Relaxed structures from a DFT study of these cases:
- tricarbonyl(1,3-cyclohexadiene)ruthenium adsorbed on a full inhibitor layer of acetic acid (bound by AcOH + NH2* → C2H3O2* + NH3; 4.3 per nm²) on amorphous Si3N4 with 4.3 NH2 and 4.3 NH per nm²
- the reaction Ru(chd)(CO)3 → Ru(chd)(CO)2* + CO (Ru(chd)(CO)3 = tricarbonyl(1,3-cyclohexadiene)ruthenium) at a full inhibitor layer of acetic acid (bound by AcOH + NH2* → C2H3O2* + NH3; 4.3 per nm²) on amorphous Si3N4 with 4.3 NH2 and 4.3 NH per nm²
- the reaction Ru(chd)(CO)3 → RuC9H8O3(NH2)* (in which the surface's Si-N bond parts, with what it took from the surface in brackets; Ru(chd)(CO)3 = tricarbonyl(1,3-cyclohexadiene)ruthenium) at a full inhibitor layer of acetic acid (bound by AcOH + NH2* → C2H3O2* + NH3; 4.3 per nm²) on amorphous Si3N4 with 4.3 NH2 and 4.3 NH per nm²
- the reaction [C2H3O2]* + Ru(chd)(CO)3 → [C2H3O2]Ru(chd)(CO)2* + CO (Ru(chd)(CO)3 = tricarbonyl(1,3-cyclohexadiene)ruthenium) at a full inhibitor layer of acetic acid (bound by AcOH + NH2* → C2H3O2* + NH3; 4.3 per nm²) on amorphous Si3N4 with 4.3 NH2 and 4.3 NH per nm²
- tricarbonyl(1,3-cyclohexadiene)ruthenium adsorbed on a full inhibitor layer of acetic acid (bound by AcOH + NH2* → C2H3O2* + NH3; 4.3 per nm²), less one molecule per cell, on amorphous Si3N4 with 4.3 NH2 and 4.3 NH per nm²
- the reaction Ru(chd)(CO)3 → RuC9H8O3(NH2)* (in which the surface's Si-N bond parts, with what it took from the surface in brackets; Ru(chd)(CO)3 = tricarbonyl(1,3-cyclohexadiene)ruthenium) at a full inhibitor layer of acetic acid (bound by AcOH + NH2* → C2H3O2* + NH3; 4.3 per nm²), less one molecule per cell, on amorphous Si3N4 with 4.3 NH2 and 4.3 NH per nm²
- the reaction Ru(chd)(CO)3 → Ru(chd)(CO)2* + CO (Ru(chd)(CO)3 = tricarbonyl(1,3-cyclohexadiene)ruthenium) at a full inhibitor layer of acetic acid (bound by AcOH + NH2* → C2H3O2* + NH3; 4.3 per nm²), less one molecule per cell, on amorphous Si3N4 with 4.3 NH2 and 4.3 NH per nm²
- the reaction [C2H3O2]* + Ru(chd)(CO)3 → [C2H3O2]Ru(chd)(CO)2* + CO (Ru(chd)(CO)3 = tricarbonyl(1,3-cyclohexadiene)ruthenium) at a full inhibitor layer of acetic acid (bound by AcOH + NH2* → C2H3O2* + NH3; 4.3 per nm²), less one molecule per cell, on amorphous Si3N4 with 4.3 NH2 and 4.3 NH per nm²

They can include metastable forms and reference structures, such as a clean host or a free molecule. Learned potentials proposed many of the starting structures, and made any amorphous part.

A slab (C19H41N41O13RuSi31), relaxed in r2SCAN+rVV10 with the first 39 atoms held:
146
Lattice="10.7284 0 0 0.5929 10.8538 0 0 0 27.5" pbc="T T F"
H 2.188 4.547 6
H 5.754 2.33 6.18
H 10.494 4.261 6.169
H 3.997 7.335 6.398
H 6.981 8.052 6.417
H 3.483 2.948 6.589
H 6.258 10.457 6.727
H 5.228 4.859 6.786
Si 1.007 4.577 6.898
H 1.956 8.568 7.009
H 10.335 1.802 7.178
N 3.734 6.919 7.282
Si 5.192 1.868 7.478
N 3.711 2.662 7.536
N 8.811 6.255 7.483
H 2.967 10.382 7.474
N 5.474 0.144 7.553
H 8.732 0.884 7.605
H 11.187 8.916 7.608
N 0.959 6.191 7.706
Si 7.428 7.49 7.714
N 8.138 0.096 7.828
Si 4.791 5.75 7.882
Si 2.231 7.385 7.867
N 10.335 8.554 8.019
N 1.193 3.546 8.275
Si 10.277 6.88 8.401
N 3.258 10.443 8.433
Si 10.619 2.415 8.501
N 6.178 6.616 8.522
Si 6.697 0.455 8.707
N 6.376 2.136 8.839
Si 2.889 3.427 8.774
Si 9.291 9.658 8.783
Si 8.696 4.95 8.914
N 7.897 8.588 8.904
N 9.094 3.269 8.985
N 3.942 4.813 9.137
N 2.371 7.853 9.543
Si 2.262 0.794 9.618
N 0.539 1.148 9.579
Si 3.481 9.259 9.633
Si 7.49 3.038 9.841
N 9.794 5.965 9.79
N 7.271 4.746 9.884
N 3.085 2.263 9.989
N 4.975 8.625 9.998
Si 6.627 8.923 10.023
Si 6.417 6.201 10.214
N 7.104 10.529 10.341
N 9.648 10.518 10.308
Si 3.935 5.083 10.832
N 3.416 10.557 10.807
Si 10.519 0.263 10.906
Si 1.975 7.065 11.102
N 7.02 7.602 11.093
N 5.011 6.285 11.243
N 2.304 5.332 11.277
N 7.766 2.502 11.482
Si 10.033 5.746 11.452
Si 8.429 10.294 11.5
Si 3.666 2.452 11.605
N 4.663 3.792 11.641
Si 4.722 7.946 11.63
N 0.964 9.684 11.62
N 0.391 7.044 11.745
N 10.507 4.099 11.798
N 3.044 7.997 12.137
N 4.743 1.256 12.164
N 10.457 1.357 12.298
Si 9.417 2.765 12.27
Si 1.433 4.225 12.319
N 8.985 8.829 12.336
Si 4.368 10.709 12.262
Si 10.657 8.557 12.429
Si 6.438 1.703 12.506
N 2.21 2.692 12.543
N 8.722 6.012 12.52
Si 7.947 7.497 12.5
H 4.897 4.096 12.584
N 5.222 9.28 12.624
Si 2.145 9.36 12.847
N 7.296 0.283 12.855
Si 1.274 1.391 13.208
H 8.561 5.37 13.289
H 5.96 9.327 13.309
N 2.925 10.844 13.303
H 7.792 0.23 13.74
O 9.066 3.229 13.829
O 1.28 4.941 13.847
O 6.265 2.66 13.875
O 7.036 7.674 13.883
N 0.873 8.788 13.877
O 3.485 5.032 14.218
C 2.349 5.259 14.583
H 0.956 8.102 14.613
O 0.854 1.806 14.746
H 4.482 7.197 14.7
C 6.526 6.764 14.752
O 7.031 5.682 14.917
C 5.708 2.11 14.991
C 8.949 2.627 15.032
O 5.426 0.934 15.056
O 8.644 1.467 15.164
C 5.298 7.276 15.424
H 7.82 9.59 15.499
H 9.011 7.328 15.646
H 4.744 3.835 15.721
H 5.412 8.325 15.692
C 1.639 1.902 15.863
C 2.009 5.942 15.872
H 2.442 6.945 15.872
H 3.239 0.529 15.961
H 8.651 4.483 16.02
H 0.934 5.999 16.021
H 2.244 10.616 16.041
C 5.478 3.105 16.073
C 9.238 3.573 16.148
H 10.297 3.84 16.096
H 6.387 3.668 16.277
H 5.061 6.664 16.29
C 9.214 8.128 16.35
C 8.552 9.377 16.269
C 2.227 0.625 16.367
O 1.787 2.972 16.392
H 2.462 5.386 16.692
H 5.115 2.603 16.966
H 10.161 0.238 17.103
H 9.023 3.106 17.106
H 1.131 9.069 17.311
H 7.612 0.308 17.393
C 8.818 10.268 17.358
H 2.301 0.671 17.452
C 10.043 7.956 17.508
H 10.42 6.954 17.69
C 10.246 10.441 17.825
C 10.958 9.084 17.937
Ru 7.953 8.375 18.134
C 7.391 6.547 18.246
C 6.17 9.055 18.185
O 5.112 9.501 18.204
O 7.065 5.447 18.296
H 9.666 0.11 18.783
H 0.567 8.905 18.96
C 8.432 8.696 19.953
O 8.79 8.92 21.017

A slab (C19H41N41O13RuSi31), relaxed in r2SCAN+rVV10 with the first 39 atoms held:
146
Lattice="10.7284 0 0 0.5929 10.8538 0 0 0 27.5" pbc="T T F"
H 2.188 4.547 6
H 5.754 2.33 6.18
H 10.494 4.261 6.169
H 3.997 7.335 6.398
H 6.981 8.052 6.417
H 3.483 2.948 6.589
H 6.258 10.457 6.727
H 5.228 4.859 6.786
Si 1.007 4.577 6.898
H 1.956 8.568 7.009
H 10.335 1.802 7.178
N 3.734 6.919 7.282
Si 5.192 1.868 7.478
N 3.711 2.662 7.536
N 8.811 6.255 7.483
H 2.967 10.382 7.474
N 5.474 0.144 7.553
H 8.732 0.884 7.605
H 11.187 8.916 7.608
N 0.959 6.191 7.706
Si 7.428 7.49 7.714
N 8.138 0.096 7.828
Si 4.791 5.75 7.882
Si 2.231 7.385 7.867
N 10.335 8.554 8.019
N 1.193 3.546 8.275
Si 10.277 6.88 8.401
N 3.258 10.443 8.433
Si 10.619 2.415 8.501
N 6.178 6.616 8.522
Si 6.697 0.455 8.707
N 6.376 2.136 8.839
Si 2.889 3.427 8.774
Si 9.291 9.658 8.783
Si 8.696 4.95 8.914
N 7.897 8.588 8.904
N 9.094 3.269 8.985
N 3.942 4.813 9.137
N 2.371 7.853 9.543
Si 2.261 0.793 9.618
N 0.538 1.146 9.578
Si 3.485 9.258 9.633
Si 7.493 3.037 9.839
N 9.794 5.964 9.789
N 7.27 4.744 9.881
N 3.082 2.263 9.989
N 4.978 8.624 10.008
Si 6.632 8.92 10.03
Si 6.42 6.2 10.214
N 7.103 10.53 10.343
N 9.642 10.515 10.314
Si 3.933 5.089 10.83
N 3.422 10.557 10.806
Si 10.516 0.263 10.904
Si 1.97 7.064 11.101
N 7.04 7.593 11.087
N 5.013 6.286 11.243
N 2.299 5.332 11.275
N 7.771 2.502 11.48
Si 10.028 5.747 11.45
Si 8.422 10.299 11.512
Si 3.664 2.456 11.604
N 4.66 3.795 11.635
Si 4.713 7.941 11.635
N 0.966 9.685 11.615
N 0.386 7.046 11.743
N 10.501 4.098 11.802
N 3.041 7.993 12.135
N 4.746 1.265 12.166
N 10.461 1.355 12.295
Si 9.416 2.763 12.28
Si 1.428 4.226 12.317
Si 4.38 10.711 12.257
Si 10.656 8.56 12.428
N 8.981 8.837 12.356
Si 6.439 1.716 12.502
N 2.211 2.697 12.546
N 8.711 6.001 12.515
Si 7.946 7.495 12.504
H 4.905 4.1 12.574
N 5.243 9.282 12.607
Si 2.152 9.361 12.837
N 7.287 0.295 12.864
Si 1.279 1.388 13.2
N 2.937 10.843 13.3
H 8.683 5.447 13.365
H 5.855 9.262 13.407
H 7.756 0.221 13.762
O 6.278 2.718 13.842
O 1.257 4.943 13.847
O 9.087 3.187 13.856
O 6.99 7.62 13.871
N 0.886 8.788 13.869
O 3.455 5.129 14.19
C 2.313 5.314 14.568
H 0.977 8.102 14.603
O 0.866 1.772 14.748
C 6.817 6.785 14.922
C 5.694 2.248 14.978
O 5.341 1.097 15.097
C 9.005 2.558 15.052
H 4.748 6.568 15.064
O 8.63 1.417 15.174
O 7.606 5.912 15.191
H 9.753 9.707 15.455
C 5.543 7.053 15.642
H 4.758 3.998 15.664
H 5.33 8.12 15.692
H 9.158 8.076 15.709
C 1.706 1.844 15.826
C 1.965 5.986 15.861
H 2.504 6.931 15.939
H 7.201 9.612 15.854
C 5.533 3.309 16.011
H 10.415 3.814 16.002
H 0.892 6.146 15.957
H 3.098 0.292 16.061
H 6.449 3.89 16.119
H 2.011 10.589 16.117
O 2.058 2.914 16.247
C 9.403 3.449 16.179
H 8.747 4.319 16.213
C 9.307 9.041 16.201
C 2.094 0.53 16.422
H 5.569 6.614 16.635
C 7.973 9.615 16.618
H 2.301 5.343 16.675
H 5.221 2.867 16.954
H 9.357 2.901 17.118
H 11.2 9.393 17.216
H 6.652 0.702 17.38
C 10.244 8.891 17.407
H 2.143 0.623 17.506
C 7.956 10.748 17.491
H 10.482 7.839 17.588
O 4.436 9.096 18.222
O 7.988 5.997 18.283
C 7.745 7.106 18.442
C 5.567 9.062 18.425
C 8.846 10.672 18.585
Ru 7.454 8.973 18.694
C 9.622 9.469 18.66
H 8.251 0.567 19.369
H 10.191 9.32 19.573
C 7.293 8.976 20.602
O 7.221 8.98 21.746

A slab (C19H41N41O13RuSi31), relaxed in r2SCAN+rVV10 with the first 39 atoms held:
146
Lattice="10.7284 0 0 0.5929 10.8538 0 0 0 27.5" pbc="T T F"
H 2.188 4.547 6
H 5.754 2.33 6.18
H 10.494 4.261 6.169
H 3.997 7.335 6.398
H 6.981 8.052 6.417
H 3.483 2.948 6.589
H 6.258 10.457 6.727
H 5.228 4.859 6.786
Si 1.007 4.577 6.898
H 1.956 8.568 7.009
H 10.335 1.802 7.178
N 3.734 6.919 7.282
Si 5.192 1.868 7.478
N 3.711 2.662 7.536
N 8.811 6.255 7.483
H 2.967 10.382 7.474
N 5.474 0.144 7.553
H 8.732 0.884 7.605
H 11.187 8.916 7.608
N 0.959 6.191 7.706
Si 7.428 7.49 7.714
N 8.138 0.096 7.828
Si 4.791 5.75 7.882
Si 2.231 7.385 7.867
N 10.335 8.554 8.019
N 1.193 3.546 8.275
Si 10.277 6.88 8.401
N 3.258 10.443 8.433
Si 10.619 2.415 8.501
N 6.178 6.616 8.522
Si 6.697 0.455 8.707
N 6.376 2.136 8.839
Si 2.889 3.427 8.774
Si 9.291 9.658 8.783
Si 8.696 4.95 8.914
N 7.897 8.588 8.904
N 9.094 3.269 8.985
N 3.942 4.813 9.137
N 2.371 7.853 9.543
Si 2.262 0.794 9.618
N 0.539 1.148 9.579
Si 3.481 9.259 9.633
Si 7.491 3.038 9.841
N 9.794 5.965 9.79
N 7.271 4.746 9.884
N 3.085 2.263 9.989
N 4.976 8.625 9.999
Si 6.628 8.922 10.024
Si 6.417 6.201 10.214
N 7.104 10.529 10.341
N 9.648 10.518 10.308
Si 3.934 5.084 10.832
N 3.416 10.556 10.807
Si 10.519 0.263 10.906
Si 1.974 7.065 11.102
N 7.023 7.6 11.093
N 5.011 6.286 11.243
N 2.303 5.332 11.277
N 7.766 2.503 11.481
Si 10.033 5.746 11.452
Si 8.429 10.294 11.501
Si 3.666 2.452 11.605
N 4.662 3.792 11.642
Si 4.72 7.945 11.63
N 0.965 9.684 11.62
N 0.391 7.045 11.745
N 10.506 4.098 11.797
N 3.044 7.997 12.137
N 4.744 1.257 12.163
N 10.458 1.356 12.297
Si 9.417 2.764 12.27
Si 1.432 4.224 12.318
N 8.985 8.829 12.337
Si 4.369 10.71 12.261
Si 10.657 8.557 12.43
Si 6.439 1.704 12.506
N 2.211 2.692 12.544
N 8.722 6.011 12.521
Si 7.947 7.497 12.5
H 4.898 4.097 12.585
N 5.225 9.28 12.621
Si 2.146 9.36 12.846
N 7.298 0.285 12.855
Si 1.275 1.391 13.207
H 8.563 5.37 13.291
H 5.949 9.319 13.321
N 2.927 10.844 13.303
H 7.79 0.229 13.742
O 9.066 3.227 13.828
O 1.275 4.94 13.845
O 6.264 2.661 13.875
O 7.038 7.675 13.885
N 0.875 8.79 13.878
O 3.479 5.059 14.217
C 2.34 5.277 14.579
H 0.96 8.105 14.615
O 0.854 1.804 14.746
H 4.487 7.211 14.709
C 6.529 6.768 14.758
O 7.032 5.685 14.925
C 5.699 2.112 14.988
C 8.952 2.627 15.034
O 5.417 0.935 15.052
O 8.642 1.469 15.17
C 5.305 7.285 15.432
H 7.81 9.595 15.519
H 4.781 3.873 15.7
H 9.01 7.337 15.661
H 5.425 8.333 15.701
C 1.64 1.891 15.863
C 1.989 5.961 15.864
H 2.496 6.927 15.913
H 3.227 0.506 15.968
H 8.645 4.476 16.031
H 0.915 6.093 15.966
H 2.224 10.605 16.034
C 5.468 3.107 16.069
C 9.25 3.576 16.146
H 10.302 3.862 16.074
H 6.395 3.625 16.313
H 5.065 6.675 16.298
C 8.544 9.384 16.288
C 2.213 0.607 16.367
O 1.801 2.96 16.392
C 9.21 8.137 16.367
H 2.355 5.351 16.69
H 5.055 2.613 16.944
H 10.149 0.252 17.123
H 9.061 3.104 17.107
H 1.125 9.087 17.328
H 7.599 0.312 17.414
C 8.808 10.275 17.377
H 2.279 0.649 17.453
C 10.041 7.967 17.523
H 10.422 6.966 17.704
C 10.236 10.452 17.843
C 10.952 9.098 17.953
Ru 7.951 8.376 18.153
C 6.161 9.039 18.202
O 5.097 9.469 18.223
O 7.1 5.44 18.34
C 7.409 6.544 18.275
H 9.653 0.119 18.802
H 0.562 8.919 18.976
C 8.423 8.705 19.973
O 8.777 8.931 21.038

A slab (C10H33N41O10Si31), relaxed in r2SCAN+rVV10 with the first 39 atoms held:
125
Lattice="10.7284 0 0 0.5929 10.8538 0 0 0 25" pbc="T T F"
H 2.188 4.547 6
H 5.754 2.33 6.18
H 10.494 4.261 6.169
H 3.997 7.335 6.398
H 6.981 8.052 6.418
H 3.483 2.948 6.589
H 6.258 10.457 6.727
H 5.228 4.859 6.786
Si 1.007 4.577 6.898
H 1.956 8.568 7.009
H 10.335 1.802 7.179
N 3.734 6.919 7.282
Si 5.192 1.868 7.478
N 3.711 2.662 7.536
N 8.811 6.255 7.483
H 2.967 10.382 7.474
N 5.474 0.144 7.553
H 8.732 0.884 7.606
H 11.187 8.916 7.608
N 0.959 6.191 7.706
Si 7.428 7.49 7.714
N 8.138 0.096 7.828
Si 4.791 5.75 7.882
Si 2.231 7.385 7.867
N 10.335 8.554 8.019
N 1.193 3.546 8.275
Si 10.277 6.88 8.401
N 3.258 10.443 8.433
Si 10.619 2.415 8.501
N 6.178 6.616 8.522
Si 6.697 0.455 8.707
N 6.376 2.136 8.839
Si 2.889 3.427 8.774
Si 9.291 9.658 8.783
Si 8.696 4.95 8.914
N 7.897 8.588 8.904
N 9.094 3.269 8.985
N 3.942 4.813 9.137
N 2.371 7.853 9.543
Si 2.262 0.793 9.617
N 0.539 1.147 9.575
Si 3.481 9.259 9.636
Si 7.491 3.038 9.842
N 9.795 5.963 9.791
N 7.271 4.746 9.884
N 3.081 2.264 9.988
N 4.976 8.627 10.003
Si 6.627 8.924 10.023
Si 6.415 6.202 10.215
N 7.103 10.53 10.34
N 9.645 10.522 10.307
Si 3.934 5.085 10.831
N 3.412 10.557 10.809
Si 10.519 0.264 10.901
Si 1.977 7.065 11.101
N 7.015 7.605 11.1
N 5.009 6.285 11.241
N 2.302 5.331 11.272
N 7.768 2.501 11.483
Si 10.034 5.746 11.454
Si 8.426 10.298 11.501
Si 3.668 2.452 11.601
N 4.664 3.792 11.638
Si 4.725 7.945 11.637
N 0.965 9.686 11.614
N 0.393 7.044 11.743
N 10.508 4.102 11.823
N 3.045 8 12.132
N 4.745 1.255 12.153
N 10.463 1.358 12.29
Si 9.417 2.761 12.28
Si 1.441 4.231 12.327
N 8.988 8.831 12.328
Si 4.369 10.71 12.264
Si 10.658 8.558 12.421
Si 6.436 1.705 12.504
N 2.218 2.698 12.548
N 8.717 6.008 12.515
Si 7.951 7.499 12.5
H 4.901 4.101 12.579
N 5.218 9.278 12.639
Si 2.146 9.361 12.841
N 7.285 0.282 12.858
Si 1.278 1.394 13.2
H 8.595 5.399 13.318
H 5.973 9.338 13.303
N 2.925 10.846 13.305
H 7.764 0.215 13.751
O 6.262 2.677 13.862
O 9.064 3.176 13.851
O 1.318 4.952 13.857
O 7.05 7.677 13.893
N 0.875 8.784 13.871
O 3.526 5.191 14.177
C 2.384 5.337 14.565
H 0.974 8.075 14.582
O 0.85 1.797 14.739
C 6.71 6.823 14.883
O 5.276 1.022 15.038
C 5.639 2.173 14.967
C 8.964 2.551 15.046
O 7.244 5.753 15.037
H 4.739 7.539 15.098
O 8.633 1.398 15.171
H 4.714 3.926 15.671
C 5.617 7.386 15.731
H 2.867 0.158 15.946
C 1.634 1.85 15.855
C 2.037 5.98 15.874
H 2.524 6.955 15.935
C 5.449 3.199 16.029
H 0.962 6.08 16.007
H 10.335 3.8 16.054
H 8.668 4.36 16.113
H 5.916 8.364 16.113
C 9.3 3.473 16.171
H 6.371 3.753 16.195
O 1.974 2.912 16.307
H 1.761 10.658 16.274
C 1.968 0.522 16.45
H 5.377 6.705 16.542
H 2.437 5.355 16.672
H 5.089 2.724 16.937
H 9.171 2.963 17.122
H 2.181 0.641 17.51

A slab (C19H41N41O13RuSi31), relaxed in r2SCAN+rVV10 with the first 39 atoms held:
146
Lattice="10.7284 0 0 0.5929 10.8538 0 0 0 27.5" pbc="T T F"
H 2.188 4.547 6
H 5.754 2.33 6.18
H 10.494 4.261 6.169
H 3.997 7.335 6.398
H 6.981 8.052 6.417
H 3.483 2.948 6.589
H 6.258 10.457 6.727
H 5.228 4.859 6.786
Si 1.007 4.577 6.898
H 1.956 8.568 7.009
H 10.335 1.802 7.178
N 3.734 6.919 7.282
Si 5.192 1.868 7.478
N 3.711 2.662 7.536
N 8.811 6.255 7.483
H 2.967 10.382 7.474
N 5.474 0.144 7.553
H 8.732 0.884 7.605
H 11.187 8.916 7.608
N 0.959 6.191 7.706
Si 7.428 7.49 7.714
N 8.138 0.096 7.828
Si 4.791 5.75 7.882
Si 2.231 7.385 7.867
N 10.335 8.554 8.019
N 1.193 3.546 8.275
Si 10.277 6.88 8.401
N 3.258 10.443 8.433
Si 10.619 2.415 8.501
N 6.178 6.616 8.522
Si 6.697 0.455 8.707
N 6.376 2.136 8.839
Si 2.889 3.427 8.774
Si 9.291 9.658 8.783
Si 8.696 4.95 8.914
N 7.897 8.588 8.904
N 9.094 3.269 8.985
N 3.942 4.813 9.137
N 2.371 7.853 9.543
Si 2.256 0.793 9.618
N 0.534 1.138 9.577
Si 3.478 9.262 9.638
Si 7.487 3.039 9.835
N 9.796 5.969 9.79
N 7.273 4.748 9.886
N 3.088 2.257 9.983
N 4.974 8.636 10.012
Si 6.629 8.926 10.026
Si 6.417 6.204 10.212
N 7.114 10.53 10.347
N 9.659 10.483 10.314
Si 3.941 5.08 10.832
N 3.392 10.556 10.819
Si 10.517 0.254 10.914
Si 1.976 7.059 11.101
N 7.024 7.604 11.091
N 5.01 6.288 11.238
N 2.304 5.328 11.26
N 7.764 2.49 11.462
Si 10.034 5.747 11.452
Si 8.438 10.284 11.51
Si 3.672 2.444 11.598
N 4.674 3.781 11.625
Si 4.716 7.943 11.64
N 0.937 9.696 11.713
N 10.517 4.101 11.78
N 0.396 7.04 11.757
N 3.036 7.993 12.14
N 4.737 1.247 12.181
N 10.447 1.365 12.275
Si 9.412 2.77 12.25
Si 1.44 4.216 12.297
Si 4.35 10.706 12.277
N 8.982 8.82 12.371
Si 6.442 1.705 12.503
N 2.21 2.677 12.524
N 8.735 6.019 12.528
Si 7.932 7.489 12.507
Si 10.651 8.531 12.472
H 4.925 4.086 12.565
N 5.213 9.279 12.635
N 7.323 0.3 12.852
Si 2.147 9.337 12.891
Si 1.255 1.394 13.198
H 8.476 5.315 13.211
N 2.905 10.837 13.331
H 5.899 9.302 13.374
H 7.718 0.184 13.777
O 9.04 3.297 13.768
O 6.281 2.68 13.853
O 1.364 4.865 13.859
O 7.006 7.679 13.878
N 0.913 8.652 13.959
O 3.595 5.041 14.079
H 1.129 7.749 14.378
C 2.486 5.081 14.572
O 6.756 5.577 14.616
O 0.711 1.826 14.689
C 6.501 6.749 14.727
H 8.682 9.363 14.934
C 5.865 2.116 15.025
C 8.897 2.835 15.031
O 5.619 0.936 15.114
H 3.267 2.509 15.078
O 8.577 1.701 15.271
H 4.727 7.761 15.272
H 9.314 6.991 15.363
H 3.06 0.852 15.591
H 5.058 3.905 15.823
H 10.111 4.361 15.841
H 8.391 4.716 15.834
C 5.625 7.369 15.76
C 2.822 1.881 15.853
C 1.351 2.089 15.867
C 8.961 9.039 15.93
C 9.126 3.93 16.016
C 2.217 5.349 16.006
C 5.74 3.11 16.128
H 1.252 5.832 16.136
C 9.332 7.683 16.204
H 6.137 8.216 16.218
H 6.698 3.591 16.3
H 3.01 5.956 16.431
H 5.345 6.635 16.509
Ru 11.105 8.999 16.529
H 2.176 4.406 16.555
H 8.439 0.183 16.799
H 3.233 2.117 16.828
O 0.715 2.48 16.804
C 9.188 9.978 16.95
H 5.407 2.611 17.031
H 9.066 3.554 17.031
C 1.624 10.242 17.184
H 7.925 6.741 17.546
C 1.364 7.778 17.513
C 8.969 7.083 17.553
H 9.578 6.194 17.729
O 2.395 10.822 17.818
C 9.782 9.391 18.133
O 5.724 9.884 18.107
C 5.142 0.153 18.196
O 1.806 7.142 18.375
C 9.187 8.109 18.679
H 10.129 10.088 18.892
H 8.241 8.345 19.18
H 9.848 7.7 19.446

A slab (C18H41N41O12RuSi31), relaxed in r2SCAN+rVV10 with the first 39 atoms held:
144
Lattice="10.7284 0 0 0.5929 10.8538 0 0 0 27.5" pbc="T T F"
H 2.188 4.547 6
H 5.754 2.33 6.18
H 10.494 4.261 6.169
H 3.997 7.335 6.398
H 6.981 8.052 6.417
H 3.483 2.948 6.589
H 6.258 10.457 6.727
H 5.228 4.859 6.786
Si 1.007 4.577 6.898
H 1.956 8.568 7.009
H 10.335 1.802 7.178
N 3.734 6.919 7.282
Si 5.192 1.868 7.478
N 3.711 2.662 7.536
N 8.811 6.255 7.483
H 2.967 10.382 7.474
N 5.474 0.144 7.553
H 8.732 0.884 7.605
H 11.187 8.916 7.608
N 0.959 6.191 7.706
Si 7.428 7.49 7.714
N 8.138 0.096 7.828
Si 4.791 5.75 7.882
Si 2.231 7.385 7.867
N 10.335 8.554 8.019
N 1.193 3.546 8.275
Si 10.277 6.88 8.401
N 3.258 10.443 8.433
Si 10.619 2.415 8.501
N 6.178 6.616 8.522
Si 6.697 0.455 8.707
N 6.376 2.136 8.839
Si 2.889 3.427 8.774
Si 9.291 9.658 8.783
Si 8.696 4.95 8.914
N 7.897 8.588 8.904
N 9.094 3.269 8.985
N 3.942 4.813 9.137
N 2.371 7.853 9.543
Si 2.254 0.792 9.618
N 0.532 1.137 9.579
Si 3.48 9.262 9.638
Si 7.488 3.039 9.834
N 9.791 5.973 9.791
N 7.273 4.748 9.885
N 3.084 2.256 9.982
N 4.976 8.636 10.013
Si 6.631 8.927 10.029
Si 6.421 6.206 10.214
N 7.117 10.531 10.345
N 9.662 10.479 10.316
Si 3.941 5.08 10.831
N 3.39 10.555 10.819
Si 10.516 0.256 10.919
Si 1.976 7.057 11.098
N 7.027 7.606 11.098
N 5.013 6.286 11.239
N 2.303 5.327 11.254
N 7.764 2.493 11.461
Si 10.028 5.751 11.452
Si 8.439 10.285 11.513
Si 3.668 2.442 11.598
N 4.669 3.78 11.625
Si 4.718 7.942 11.639
N 0.935 9.702 11.731
N 10.514 4.105 11.772
N 0.395 7.041 11.752
N 3.038 7.99 12.137
N 4.734 1.248 12.176
Si 9.411 2.776 12.248
N 10.444 1.37 12.276
Si 1.436 4.214 12.288
Si 4.35 10.706 12.277
N 8.985 8.825 12.382
Si 6.438 1.709 12.499
N 2.204 2.674 12.525
N 8.728 6.02 12.533
Si 7.931 7.496 12.521
Si 10.652 8.527 12.478
H 4.919 4.083 12.565
N 5.215 9.279 12.631
N 7.319 0.306 12.848
Si 2.153 9.33 12.895
Si 1.253 1.389 13.202
H 8.518 5.336 13.251
N 2.908 10.832 13.335
H 5.883 9.294 13.387
H 7.673 0.162 13.783
O 6.277 2.699 13.84
O 9.065 3.32 13.771
O 1.368 4.858 13.851
O 7.013 7.699 13.894
N 0.932 8.609 13.96
O 3.599 5.05 14.079
H 1.164 7.681 14.311
C 2.491 5.044 14.575
O 0.702 1.778 14.704
O 6.868 5.653 14.799
C 6.544 6.813 14.808
C 5.864 2.118 15.006
C 8.918 2.834 15.023
H 8.875 9.585 15.017
O 5.603 0.941 15.071
H 3.165 2.649 15.111
O 8.532 1.715 15.237
H 4.677 7.701 15.245
H 3.178 0.956 15.541
H 9.152 7.163 15.521
H 10.239 4.265 15.848
C 5.606 7.461 15.772
C 1.33 1.927 15.909
C 2.815 1.932 15.856
H 5.082 3.893 15.861
H 8.544 4.708 15.921
C 9.24 3.875 16.042
C 2.199 5.234 16.014
C 9.145 9.26 16.015
C 5.767 3.089 16.132
H 1.338 5.891 16.117
H 6.023 8.401 16.136
H 6.73 3.561 16.298
C 9.313 7.874 16.329
H 1.921 4.286 16.477
H 3.056 5.648 16.536
Ru 0.559 8.904 16.501
H 5.389 6.786 16.595
H 8.989 0.395 16.796
H 3.212 2.161 16.838
O 0.668 2.066 16.899
C 2.083 9.911 16.933
H 5.443 2.571 17.03
H 9.191 3.459 17.042
C 9.579 10.187 16.981
O 3.062 10.352 17.361
C 1.331 7.59 17.548
C 8.936 7.39 17.719
H 7.851 7.226 17.777
H 9.402 6.419 17.903
C 10.136 9.559 18.157
O 1.658 6.923 18.439
C 9.378 8.407 18.787
H 10.633 10.219 18.862
H 8.511 8.813 19.322
H 10.005 7.925 19.539
